Relaxed structures from a DFT study of interstitial H near the interface of SiO2 on Si(111)

They can include metastable forms and reference structures, such as a clean host or a free molecule. Learned potentials proposed many of the starting structures, and made any amorphous part.

A periodic cell (H7O85Si182, net moment 1 μB), relaxed in r2SCAN:
274
Lattice="11.5491 0 0 0 13.3358 0 -0.2515 0.7446 30.4363" pbc="T T T"
Si 9.536 3.639 0.537
Si 7.544 0.218 0.625
Si 0.21 0.5 0.623
Si 2 3.514 0.723
Si 0.023 6.897 0.722
Si 3.759 6.952 0.724
Si 9.545 10.17 0.655
Si 1.831 10.263 0.689
Si 5.592 10.343 0.675
Si 3.795 0.402 0.758
Si 5.67 3.587 0.801
Si 7.585 6.819 0.829
Si 7.544 9.124 1.337
H 10.524 13.082 1.252
Si 7.654 2.466 1.381
Si 11.497 2.632 1.443
Si 1.924 12.492 1.429
Si 1.909 5.757 1.484
Si 9.597 5.811 1.471
Si 11.481 9.127 1.484
Si 3.743 9.165 1.506
Si 5.652 12.526 1.505
Si 5.638 5.795 1.572
Si 9.186 12.245 1.615
Si 3.82 2.5 1.746
Si 7.593 9.145 3.743
Si 7.634 2.466 3.773
Si 11.468 2.494 3.816
Si 1.864 5.773 3.846
Si 9.571 5.796 3.828
Si 11.459 9.129 3.833
Si 1.827 12.497 3.805
Si 5.67 5.811 3.903
Si 3.758 9.149 3.853
Si 9.489 12.448 3.911
Si 5.666 12.499 3.86
Si 3.784 2.487 4.036
Si 1.819 1.36 4.648
Si 9.545 1.367 4.594
Si 7.629 4.689 4.587
Si 11.479 4.696 4.64
Si 1.838 8.011 4.604
Si 5.692 8.045 4.622
Si 9.514 8.031 4.583
Si 7.566 11.335 4.633
Si 3.74 11.377 4.627
Si 11.463 11.358 4.595
Si 5.733 1.362 4.667
Si 3.767 4.715 4.721
Si 1.823 1.349 7.007
Si 5.719 1.354 7.012
Si 9.543 1.359 6.961
Si 3.77 4.702 7.048
Si 7.63 4.695 6.951
Si 11.475 4.694 6.989
Si 1.842 8.018 6.96
Si 5.697 8.04 6.981
Si 9.531 8.028 6.958
Si 7.598 11.339 6.988
Si 3.754 11.367 6.99
Si 11.46 11.361 6.958
Si 9.542 3.582 7.746
Si 1.823 10.238 7.747
Si 7.632 0.229 7.766
Si 11.445 0.234 7.776
Si 3.769 0.254 7.779
Si 1.838 3.577 7.783
Si 5.716 3.586 7.761
Si 3.769 6.932 7.774
Si 7.613 6.915 7.762
Si 11.464 6.922 7.751
Si 5.675 10.25 7.785
Si 9.539 10.246 7.76
Si 3.773 0.253 10.148
Si 1.845 3.58 10.131
Si 5.727 3.584 10.106
Si 9.548 3.587 10.097
Si -0.067 6.922 10.113
Si 3.776 6.92 10.121
Si 7.618 6.92 10.131
Si 1.824 10.231 10.103
Si 5.691 10.253 10.138
Si 9.55 10.252 10.129
Si 7.628 13.566 10.119
Si 11.445 13.568 10.138
Si 3.795 2.501 10.888
Si 7.642 2.452 10.885
Si 11.455 2.468 10.886
Si 1.856 5.803 10.911
Si 5.688 5.794 10.911
Si 9.558 5.814 10.88
Si 3.755 9.141 10.887
Si 11.455 9.128 10.944
Si 7.626 9.15 10.916
Si 1.832 12.447 10.881
Si 5.701 12.471 10.933
Si 9.522 12.463 10.96
Si 7.661 2.448 13.234
Si -0.085 2.471 13.231
Si 3.813 2.528 13.236
Si 9.579 5.818 13.229
Si 3.756 9.14 13.226
Si 1.827 12.431 13.228
Si 1.874 5.803 13.275
Si 5.686 5.784 13.273
Si -0.102 9.119 13.323
Si 7.636 9.155 13.281
Si 5.704 12.473 13.301
Si 9.5 12.472 13.337
Si 1.883 1.356 13.847
Si 7.661 4.682 13.936
Si 5.713 1.39 14.022
Si -0.059 4.689 14.024
Si 5.691 8.031 13.954
Si 3.763 11.346 14.028
Si 9.569 1.373 14.119
Si 1.861 8.021 14.06
Si 9.507 7.999 14.13
Si 11.427 11.358 14.069
Si 3.766 4.715 14.185
Si 7.586 11.342 14.195
Si 1.925 1.335 16.131
Si 7.693 4.649 16.251
Si 5.689 8.033 16.271
Si 5.711 1.402 16.365
Si -0.023 4.703 16.373
Si 1.879 8.027 16.415
Si 3.736 11.334 16.376
Si 11.373 11.353 16.428
Si 9.601 1.398 16.514
Si 9.474 7.935 16.526
Si 3.771 4.723 16.635
Si 7.547 11.323 16.623
Si 3.796 13.574 17.036
Si 1.763 10.266 17.104
Si 0.063 13.612 17.072
Si 1.81 3.444 17.154
Si 5.8 3.63 17.159
Si 9.614 3.669 17.245
Si 7.447 6.781 17.16
Si -0.044 6.918 17.174
Si 7.603 13.638 17.179
Si 3.849 7.04 17.315
Si 5.552 10.146 17.284
Si 9.492 10.151 17.311
H 3.751 13.606 18.516
O 1.514 2.993 18.733
O 6.918 6.46 18.716
O 1.645 10.308 18.739
O 0.534 13.783 18.656
O 7.415 0.54 18.805
O 6.147 3.861 18.767
O 9.732 3.901 18.886
O 4.131 7.431 18.921
O 5.234 9.844 18.899
O 9.57 9.929 18.96
Si 0.154 6.822 19.504
Si 1.188 1.631 19.551
Si 6.562 5.162 19.651
H 1.19 5.837 19.893
Si 4.528 8.718 19.863
O 10.235 6.282 20.041
O 0.587 8.286 20.119
O 7.98 11.664 20.052
Si 9.519 4.823 20.215
Si 1.605 9.558 20.161
Si 8.028 13.271 20.155
O 2.533 1.091 20.265
Si 8.905 10.377 20.364
O 9.539 13.787 20.351
O 7.925 4.891 20.477
O 3.131 9.18 20.536
O 0.122 1.916 20.727
O 5.302 5.372 20.659
O 7.984 9.24 21.043
O 5.526 8.486 21.141
O 1.108 10.644 21.241
Si 10.634 0.901 21.442
O 10.039 10.742 21.436
O 7.201 13.755 21.421
O 4.773 1.387 21.527
O 10.154 4.175 21.534
Si 3.175 1.465 21.689
Si 6.708 9.169 22.039
Si -0.127 11.3 22.027
O -0.146 12.913 21.952
O 2.729 2.964 22.128
Si 5.182 5.523 22.265
Si 6.029 0.873 22.39
O 1.374 6.821 22.585
O 6.307 10.646 22.579
O 10.006 1.789 22.652
O 6.63 6.112 22.656
O 3.93 6.454 22.74
O 2.66 13.776 22.844
Si 10.442 3.349 22.877
H 0.584 7.216 22.958
O 5.11 4.117 23.064
O 0.436 3.407 23.259
O 5.562 12.995 23.32
O 6.608 2.019 23.354
O 7.097 8.425 23.447
Si 2.005 3.389 23.521
Si 2.548 6.35 23.601
O -0.016 10.853 23.564
Si 6.038 11.57 23.874
Si 7.018 6.906 23.993
Si 5.995 3.283 24.123
O 9.712 4.03 24.134
O 2.452 4.815 24.068
Si 2.287 0.71 24.405
O 8.42 6.345 24.612
O 2.38 2.3 24.657
O 0.762 13.618 24.673
O 7.227 4.074 24.771
O 4.825 11.035 24.792
O 7.339 11.746 24.841
O 2.297 10.878 24.929
H 9.868 13.095 24.875
Si 8.641 4.781 25.047
O 5.787 6.625 25.034
O 2.377 7.162 25.003
Si 0.714 10.59 24.967
O 0.573 9.03 25.304
O 5.044 2.854 25.355
O 3.317 13.241 25.355
Si 3.549 11.652 25.571
Si 11.12 13.075 25.627
Si 1.474 7.944 26.089
O 0.026 11.567 26.059
Si 7.544 11.981 26.433
O 9.063 4.673 26.607
Si 5.74 6.282 26.621
O 7.532 13.552 26.813
Si 5.119 3.27 26.915
O 8.945 11.303 26.889
O 10.96 13.993 26.94
O 5.837 4.721 27.016
O 0.35 7.132 26.955
O 7.044 7.063 27.127
O 2.48 8.602 27.179
O 3.759 11.427 27.163
O 4.368 6.798 27.268
O 6.367 11.269 27.252
O 3.666 3.359 27.588
O 5.938 2.142 27.719
O 8.511 2.409 27.809
O 10.943 3.197 27.761
O 10.634 9.379 27.792
Si 7.319 1.352 27.942
O 1.592 1.829 27.862
Si 9.419 3.73 27.872
Si -0.004 1.713 27.992
Si 3.768 8.086 28.015
O 4.909 9.225 28.027
Si 5.022 10.834 27.991
O 9.469 7.057 28.082
Si 10.91 7.788 28.067
Si 9.312 10.279 28.083
Si 7.969 7.633 28.284
O 8.07 9.246 28.259
Si 2.71 2.669 28.674
O 9.225 4.45 29.315
O 7.321 14.052 29.428
O 11.159 1.15 29.469
O 0.016 7.609 29.525
O 3.374 7.69 29.518
O 9.466 11.114 29.458
O 5.065 11.368 29.505
O 3.51 1.587 29.593
O 1.998 3.841 29.564
H 1.592 10.976 29.633
O 7.263 7.202 29.655
H 5.248 4.351 29.757

A periodic cell (H7O85Si182, charge +1), relaxed in r2SCAN:
274
Lattice="11.5491 0 0 0 13.3358 0 -0.2515 0.7446 30.4363" pbc="T T T"
Si 9.551 3.643 0.576
Si 9.585 10.255 0.63
Si 11.433 0.29 0.683
Si 1.941 3.458 0.728
Si 0.025 6.899 0.723
Si 3.735 6.932 0.714
Si 1.84 10.292 0.675
Si 5.643 10.368 0.679
Si 7.566 0.209 0.784
Si 3.751 0.404 0.781
Si 5.641 3.613 0.782
Si 7.621 6.851 0.812
Si 7.599 9.165 1.33
Si 7.625 2.503 1.366
Si 11.452 2.51 1.441
Si 3.756 9.174 1.443
Si 1.833 12.521 1.435
Si 1.886 5.722 1.488
Si 5.653 5.831 1.546
Si 9.604 5.821 1.498
Si 11.491 9.142 1.46
Si 9.543 12.461 1.453
Si 5.616 12.525 1.579
Si 3.804 2.513 1.746
Si 7.62 9.158 3.739
Si 7.636 2.47 3.775
Si 11.469 2.496 3.817
Si 1.869 5.776 3.847
Si 9.585 5.808 3.846
Si 11.476 9.147 3.815
Si 3.783 9.163 3.81
Si 1.843 12.503 3.809
Si 9.535 12.484 3.821
Si 5.682 5.825 3.883
Si 5.679 12.502 3.917
Si 3.785 2.495 4.036
Si 9.549 1.373 4.601
Si 7.634 4.702 4.586
Si 11.487 4.697 4.649
Si 1.857 8.027 4.582
Si 9.538 8.049 4.588
Si 5.708 8.062 4.606
Si 3.743 11.374 4.637
Si 7.62 11.357 4.605
Si 11.47 11.374 4.596
Si 1.821 1.366 4.658
Si 5.734 1.382 4.683
Si 3.778 4.728 4.718
Si 1.861 8.035 6.944
Si 1.834 1.362 7.015
Si 5.728 1.37 7.025
Si 9.551 1.371 6.967
Si 3.783 4.718 7.046
Si 7.638 4.705 6.951
Si 11.487 4.703 6.995
Si 9.548 8.046 6.961
Si 5.712 8.056 6.969
Si 3.765 11.374 6.997
Si 7.632 11.361 6.969
Si 11.469 11.375 6.959
Si 9.552 3.595 7.749
Si 11.482 6.937 7.746
Si 1.832 10.25 7.748
Si 7.643 0.242 7.772
Si 11.455 0.248 7.783
Si 3.778 0.263 7.785
Si 1.851 3.591 7.788
Si 5.725 3.602 7.77
Si 3.783 6.948 7.769
Si 7.626 6.93 7.756
Si 5.702 10.27 7.769
Si 9.555 10.262 7.767
Si 1.859 3.593 10.135
Si 5.738 3.598 10.113
Si 9.558 3.6 10.1
Si -0.052 6.937 10.11
Si 3.788 6.935 10.118
Si 7.631 6.933 10.127
Si 1.834 10.244 10.104
Si 5.711 10.268 10.128
Si 9.562 10.266 10.134
Si 7.639 13.577 10.125
Si 11.457 13.581 10.144
Si 3.784 0.263 10.152
Si -0.083 2.482 10.888
Si 3.806 2.512 10.891
Si 7.653 2.465 10.888
Si 1.869 5.817 10.91
Si 5.7 5.81 10.911
Si 9.571 5.829 10.877
Si -0.082 9.14 10.946
Si 3.77 9.158 10.879
Si 7.639 9.162 10.916
Si 1.843 12.459 10.885
Si 5.713 12.482 10.936
Si 9.534 12.476 10.967
Si -0.072 2.484 13.232
Si 3.826 2.538 13.239
Si 7.672 2.46 13.237
Si 9.593 5.832 13.227
Si 3.769 9.155 13.22
Si 1.841 12.442 13.233
Si 1.885 5.814 13.273
Si 5.699 5.796 13.272
Si -0.089 9.131 13.325
Si 7.65 9.166 13.28
Si 5.717 12.483 13.304
Si 9.515 12.484 13.343
Si 1.894 1.368 13.848
Si 7.676 4.694 13.934
Si 5.702 8.046 13.944
Si 5.726 1.399 14.024
Si -0.048 4.702 14.025
Si 3.777 11.357 14.033
Si 9.581 1.386 14.119
Si 1.874 8.032 14.055
Si 9.522 8.011 14.132
Si -0.107 11.369 14.075
Si 3.778 4.726 14.18
Si 7.6 11.352 14.195
Si 1.938 1.345 16.133
Si 7.711 4.659 16.25
Si 5.699 8.044 16.259
Si 5.726 1.409 16.368
Si -0.013 4.713 16.375
Si 1.889 8.033 16.41
Si 3.753 11.342 16.383
Si 11.393 11.362 16.435
Si 9.614 1.408 16.512
Si 9.49 7.948 16.529
Si 3.783 4.731 16.625
Si 7.562 11.329 16.622
Si 3.808 13.584 17.04
Si 5.812 3.641 17.148
Si 7.459 6.797 17.143
Si 1.783 10.269 17.107
Si 0.074 13.623 17.071
Si 1.823 3.455 17.151
Si -0.031 6.925 17.181
Si 7.62 13.643 17.176
Si 9.628 3.675 17.253
Si 3.862 7.045 17.302
Si 5.57 10.151 17.286
Si 9.511 10.165 17.313
H 3.761 13.621 18.52
O 0.533 0.467 18.657
O 1.529 3.008 18.732
O 6.919 6.486 18.697
O 1.682 10.293 18.742
O 7.443 0.536 18.803
O 6.155 3.879 18.756
O 9.748 3.897 18.897
O 4.144 7.429 18.908
O 5.266 9.834 18.901
O 9.59 9.956 18.963
Si 1.192 1.649 19.549
Si 0.189 6.81 19.512
Si 6.571 5.187 19.629
H 1.238 5.829 19.878
Si 4.561 8.703 19.858
O 10.284 6.258 20.072
O 0.625 8.272 20.127
O 7.996 11.673 20.092
Si 9.527 4.818 20.226
Si 1.645 9.543 20.164
Si 8.046 13.281 20.163
O 2.53 1.099 20.27
Si 8.933 10.387 20.375
O 9.555 13.795 20.369
O 7.932 4.924 20.454
O 3.172 9.17 20.546
O 5.314 5.402 20.641
O 0.13 1.939 20.729
O 8.021 9.238 21.045
O 5.57 8.442 21.126
O 1.147 10.632 21.242
Si 10.667 0.9 21.445
O 10.074 10.742 21.444
O 7.206 13.796 21.41
O 4.762 1.406 21.527
O 10.085 4.152 21.572
Si 3.164 1.478 21.694
O -0.095 12.912 21.926
Si 6.745 9.126 22.032
Si -0.085 11.3 22.018
O 2.705 2.97 22.14
Si 5.201 5.516 22.246
Si 6.013 0.861 22.373
O 1.414 6.839 22.61
O 6.299 10.58 22.594
O 10.062 1.76 22.687
O 6.66 6.058 22.672
O 3.968 6.456 22.747
Si 10.43 3.336 22.905
O 2.662 13.788 22.855
O 5.108 4.087 23.004
H 0.619 7.223 22.983
O 0.422 3.505 23.266
O 5.542 12.945 23.252
O 6.567 1.966 23.401
O 7.164 8.374 23.43
Si 1.988 3.416 23.53
Si 2.591 6.358 23.615
O 0.036 10.872 23.562
Si 6.034 11.548 23.849
Si 7.05 6.865 23.997
Si 5.945 3.263 24.099
O 2.489 4.823 24.086
O 9.673 3.936 24.192
Si 2.276 0.722 24.41
O 2.32 2.312 24.666
O 8.422 6.27 24.66
O 0.764 13.593 24.685
O 7.165 4.035 24.792
O 4.847 11.057 24.825
O 7.355 11.761 24.794
H 9.87 13.054 24.849
O 5.8 6.638 25.031
O 2.451 7.175 25.021
Si 0.744 10.59 24.969
O 2.326 10.893 24.987
Si 8.596 4.697 25.085
O 4.945 2.88 25.314
O 0.612 9.023 25.283
O 3.328 13.275 25.362
Si 3.574 11.692 25.594
Si 11.112 13.044 25.618
Si 1.535 7.969 26.085
O 0.027 11.543 26.063
Si 7.582 11.95 26.378
Si 5.739 6.305 26.614
O 8.945 4.508 26.662
O 8.976 11.283 26.846
O 7.551 13.529 26.807
Si 5.036 3.287 26.867
O 10.912 13.957 26.93
O 5.729 4.739 27.008
O 0.433 7.143 26.968
O 7.082 7.005 27.131
O 2.52 8.679 27.17
O 6.412 11.235 27.209
O 3.818 11.507 27.197
O 4.423 6.921 27.274
O 5.928 2.152 27.617
O 3.609 3.297 27.585
O 10.892 3.118 27.803
O 10.677 9.376 27.794
Si 7.265 1.341 27.882
O 1.547 1.745 27.911
Si -0.052 1.629 28.03
Si 9.388 3.669 27.966
O 9.522 7.036 28.012
Si 5.074 10.904 28.017
O 8.478 2.321 28.143
Si 10.957 7.782 28.054
Si 3.765 8.152 28.058
Si 9.344 10.265 28.053
O 8.109 9.221 28.206
O 4.864 9.327 28.245
Si 8.026 7.605 28.254
Si 2.668 2.61 28.689
O 9.246 4.488 29.352
O 9.452 11.127 29.416
H 6.419 13.104 29.356
O 7.031 13.885 29.399
O 11.078 1.045 29.476
O 0.017 7.594 29.53
O 3.312 7.649 29.511
O 5.305 11.592 29.485
O 3.519 1.558 29.604
O 1.963 3.785 29.573
O 7.347 7.202 29.648
H 1.59 11.019 29.618
H 5.233 4.357 29.736

A periodic cell (H7O85Si182, charge -1), relaxed in r2SCAN:
274
Lattice="11.5491 0 0 0 13.3358 0 -0.2515 0.7446 30.4363" pbc="T T T"
Si 9.519 3.647 0.57
Si 9.576 10.287 0.646
Si 11.438 0.3 0.704
Si 1.938 3.482 0.735
Si 0.025 6.943 0.745
Si 3.75 6.972 0.741
Si 1.84 10.321 0.718
Si 5.625 10.374 0.679
Si 3.756 0.425 0.791
Si 5.651 3.638 0.823
Si 7.614 6.886 0.837
Si 7.617 0.3 1.177
Si 11.443 2.532 1.433
Si 7.591 9.197 1.353
Si 7.625 2.571 1.488
Si 1.89 5.751 1.484
Si 9.606 5.838 1.478
Si 3.751 9.201 1.493
Si 11.482 9.181 1.492
Si 9.566 12.478 1.504
Si 1.843 12.552 1.467
Si 5.628 12.55 1.547
Si 5.656 5.853 1.579
Si 3.801 2.536 1.755
Si 7.643 2.541 3.839
Si 11.469 2.519 3.817
Si 1.875 5.8 3.849
Si 9.594 5.842 3.842
Si 7.619 9.187 3.758
Si 11.481 9.183 3.848
Si 1.847 12.52 3.84
Si 5.695 5.85 3.917
Si 3.776 9.185 3.851
Si 5.663 12.516 3.883
Si 9.563 12.492 3.851
Si 3.792 2.515 4.046
Si 9.552 1.393 4.601
Si 11.494 4.719 4.64
Si 7.661 4.764 4.648
Si 1.856 8.044 4.595
Si 5.711 8.086 4.623
Si 9.542 8.074 4.589
Si 7.616 11.394 4.592
Si 1.825 1.39 4.657
Si 5.747 1.392 4.667
Si 3.786 4.748 4.722
Si 3.746 11.389 4.668
Si 11.488 11.398 4.652
Si 1.836 1.38 7.015
Si 5.728 1.383 7.012
Si 9.561 1.39 6.967
Si -0.058 4.721 6.99
Si 7.648 4.75 6.997
Si 1.865 8.052 6.957
Si 5.717 8.079 6.984
Si 9.549 8.061 6.965
Si -0.059 11.385 6.999
Si 3.765 11.387 7.023
Si 7.634 11.379 6.959
Si 3.788 4.736 7.051
Si -0.063 6.953 7.748
Si 3.782 0.281 7.787
Si 7.648 0.259 7.764
Si 11.461 0.265 7.792
Si 1.856 3.608 7.786
Si 5.732 3.615 7.765
Si 9.561 3.611 7.753
Si 3.789 6.965 7.774
Si 7.628 6.959 7.787
Si 1.846 10.261 7.779
Si 5.711 10.291 7.776
Si 9.558 10.28 7.766
Si -0.083 0.257 10.149
Si 7.647 0.25 10.118
Si 1.867 3.605 10.134
Si 5.746 3.606 10.108
Si 9.569 3.61 10.103
Si -0.044 6.945 10.111
Si 3.798 6.944 10.121
Si 7.642 6.954 10.15
Si 1.847 10.245 10.125
Si 5.722 10.28 10.135
Si 9.57 10.277 10.132
Si 3.791 0.274 10.153
Si -0.071 2.492 10.893
Si 3.815 2.522 10.889
Si 7.663 2.472 10.881
Si 1.878 5.826 10.908
Si 5.711 5.816 10.908
Si 9.582 5.839 10.882
Si -0.078 9.144 10.947
Si 3.786 9.164 10.889
Si 7.651 9.181 10.93
Si 1.854 12.467 10.886
Si 5.722 12.493 10.933
Si 9.543 12.485 10.962
Si -0.062 2.488 13.235
Si 3.834 2.542 13.236
Si 7.681 2.463 13.23
Si 9.604 5.835 13.229
Si 3.781 9.156 13.225
Si 1.848 12.446 13.232
Si 1.893 5.818 13.271
Si 5.707 5.799 13.269
Si -0.086 9.133 13.32
Si 7.657 9.175 13.287
Si 5.723 12.488 13.3
Si 9.521 12.487 13.339
Si 1.905 1.37 13.85
Si 7.684 4.696 13.929
Si 5.714 8.046 13.946
Si 5.736 1.404 14.021
Si -0.037 4.703 14.028
Si 1.88 8.037 14.049
Si 3.784 11.358 14.032
Si 9.589 1.389 14.115
Si 9.529 8.014 14.131
Si -0.1 11.37 14.071
Si 3.786 4.728 14.176
Si 7.606 11.359 14.196
Si 1.946 1.34 16.134
Si 7.716 4.657 16.244
Si 5.706 8.038 16.256
Si 5.735 1.409 16.364
Si -0.004 4.706 16.378
Si 1.893 8.032 16.402
Si 3.758 11.339 16.381
Si 11.397 11.357 16.431
Si 9.618 1.404 16.508
Si 9.497 7.945 16.526
Si 3.787 4.723 16.619
Si 7.564 11.327 16.62
Si 3.819 13.581 17.04
Si 5.819 3.64 17.146
Si 7.468 6.795 17.14
Si 1.786 10.267 17.108
Si 0.078 13.617 17.065
Si 1.829 3.446 17.158
Si 9.631 3.671 17.247
Si -0.025 6.921 17.179
Si 7.625 13.639 17.179
Si 3.861 7.037 17.285
Si 5.573 10.144 17.283
Si 9.511 10.162 17.309
H 3.78 13.619 18.52
O 1.537 2.993 18.743
O 6.93 6.488 18.698
O 1.678 10.29 18.746
O 0.532 13.789 18.656
O 7.444 0.529 18.809
O 6.161 3.88 18.757
O 9.742 3.892 18.895
O 4.127 7.418 18.896
O 5.261 9.823 18.9
O 9.581 9.95 18.962
Si 1.195 1.629 19.549
Si 0.188 6.805 19.507
Si 6.573 5.191 19.625
Si 4.551 8.685 19.845
H 1.231 5.822 19.883
O 10.28 6.255 20.068
O 0.624 8.264 20.131
O 7.985 11.663 20.102
Si 9.524 4.814 20.222
Si 1.641 9.537 20.166
Si 8.044 13.272 20.168
O 2.53 1.067 20.268
Si 8.921 10.373 20.373
O 9.557 13.777 20.369
O 7.93 4.925 20.459
O 3.169 9.161 20.544
O 5.31 5.417 20.627
O 0.136 1.915 20.734
O 8.008 9.219 21.038
O 5.564 8.393 21.102
O 1.139 10.62 21.249
Si 10.664 0.884 21.45
O 10.064 10.721 21.44
O 7.215 13.792 21.42
O 4.761 1.35 21.533
O 10.093 4.14 21.559
Si 3.163 1.436 21.696
O -0.111 12.892 21.939
Si 6.721 9.098 22.012
Si -0.099 11.279 22.026
O 2.708 2.931 22.138
Si 5.192 5.522 22.233
Si 6.019 0.837 22.391
O 6.226 10.552 22.526
O 1.395 6.807 22.617
O 10.053 1.754 22.681
O 6.642 6.073 22.669
O 3.951 6.446 22.749
Si 10.427 3.33 22.899
O 2.651 13.749 22.852
O 5.117 4.077 22.953
H 0.613 7.213 22.997
O 0.423 3.482 23.253
O 5.578 12.918 23.277
O 6.549 1.961 23.404
O 7.131 8.378 23.43
Si 1.987 3.381 23.524
Si 2.576 6.329 23.621
O 0.006 10.834 23.564
Si 6.024 11.483 23.822
Si 7.03 6.867 24.005
Si 5.934 3.273 24.083
O 2.493 4.788 24.072
O 9.674 3.952 24.173
Si 2.269 0.685 24.41
O 8.414 6.279 24.642
O 2.307 2.276 24.659
O 7.37 11.576 24.733
O 0.758 13.557 24.683
O 7.167 4.04 24.756
O 4.823 11.012 24.791
O 2.307 10.88 24.947
H 9.875 13.045 24.862
O 5.793 6.621 25.047
O 2.414 7.128 25.032
Si 0.729 10.567 24.97
Si 8.593 4.705 25.077
O 4.898 2.941 25.273
O 0.613 8.999 25.284
O 3.331 13.242 25.35
Si 3.562 11.654 25.576
Si 11.11 13.029 25.639
Si 1.514 7.938 26.104
O 0.023 11.521 26.067
Si 7.578 11.965 26.294
O 7.553 13.582 26.447
O 8.959 4.543 26.644
Si 5.742 6.262 26.634
O 8.96 11.328 26.85
Si 5.038 3.257 26.852
O 10.941 13.947 26.944
O 5.776 4.694 27.007
O 0.393 7.144 26.987
O 7.074 6.984 27.146
O 2.525 8.631 27.167
O 6.386 11.348 27.183
O 3.789 11.448 27.17
O 4.399 6.831 27.293
O 5.897 2.063 27.503
O 3.619 3.314 27.587
Si 7.254 1.23 27.71
O 10.859 3.116 27.814
O 10.636 9.387 27.759
O 1.539 1.797 27.9
O 8.439 2.279 27.927
Si 9.33 3.626 27.933
Si -0.056 1.642 28.047
Si 3.8 8.124 28.032
O 4.946 9.265 28.047
Si 9.311 10.288 28.044
Si 5.077 10.869 27.97
O 9.496 7.056 28.081
Si 10.929 7.808 28.078
O 8.068 9.244 28.146
Si 7.992 7.632 28.269
Si 2.665 2.643 28.695
O 7.155 13.65 29.048
H 6.438 13.003 29.129
O 9.139 4.403 29.341
O 9.446 11.1 29.427
O 11.104 1.047 29.491
O 0.019 7.667 29.543
O 3.387 7.734 29.526
O 5.217 11.455 29.472
O 3.489 1.581 29.611
O 1.97 3.83 29.571
O 7.292 7.275 29.66
H 1.594 11.041 29.66
H 5.273 4.365 29.773
